Relaxed structures from a DFT study of perovskite CaTiO3; (111) film at 0% biaxial strain

They can include metastable forms, forms that only their symmetry keeps from distorting, and reference structures, such as a clean host or a free molecule. Many lattices were held, and may come from another functional. Learned potentials proposed many of the starting structures, and made any amorphous part.

A crystal, started in the perovskite structure (CaTiO3), loosely relaxed in PBEsol while clamped as a (111) film:
{"group": "P2_1/c", "cell": {"a": 5.355, "b": 5.379, "c": 9.3, "beta": 125.04}, "sites": [["Ca", "4e", 0.2419, 0.041, 0.7499], ["O", "4e", 0.1674, 0.2084, 0.4589], ["O", "4e", 0.2505, 0.7085, 0.4589], ["O", "4e", 0.3282, 0.019, 0.25], ["Ti", "2a", 0, 0, 0], ["Ti", "2d", 0.5, 0, 0.5]]}

A crystal, started in the perovskite structure (CaTiO3), relaxed in PBEsol while clamped as a (111) film:
{"group": "P2_1", "cell": {"a": 5.426, "b": 5.379, "c": 7.575, "beta": 90.01}, "sites": [["Ca", "2a", 0.2091, 0.5052, 0.75], ["Ca", "2a", 0.2936, 0.4884, 0.25], ["O", "2a", 0.0399, 0.2922, 0.0416], ["O", "2a", 0.04, 0.2922, 0.4584], ["O", "2a", 0.2305, 0.9214, 0.25], ["O", "2a", 0.2704, 0.0807, 0.75], ["O", "2a", 0.4598, 0.7119, 0.542], ["O", "2a", 0.4598, 0.712, 0.958], ["Ti", "2a", 0.2482, 0.9921, 0.5013], ["Ti", "2a", 0.2482, 0.9921, 0.9987]]}

A crystal, started in the perovskite structure (CaTiO3), relaxed in r2SCAN+rVV10 while clamped as a (111) film:
{"group": "Pnma", "cell": {"a": 5.423, "b": 7.592, "c": 5.386}, "sites": [["Ca", "4c", 0.0399, 0.75, 0.4923], ["O", "4c", 0.0185, 0.25, 0.0778], ["O", "8d", 0.2105, 0.0407, 0.7103], ["Ti", "4a", 0, 0, 0]]}

A crystal, started in the perovskite structure (CaTiO3), relaxed in LDA while clamped as a (111) film:
{"group": "P2_1/c", "cell": {"a": 7.5, "b": 5.327, "c": 5.373, "beta": 90.01}, "sites": [["Ca", "4e", 0.25, 0.5092, 0.0442], ["O", "4e", 0.0432, 0.7092, 0.7907], ["O", "4e", 0.25, 0.0824, 0.9793], ["O", "4e", 0.4568, 0.7093, 0.7906], ["Ti", "2a", 0, 0, 0], ["Ti", "2b", 0.5, 0, 0]]}
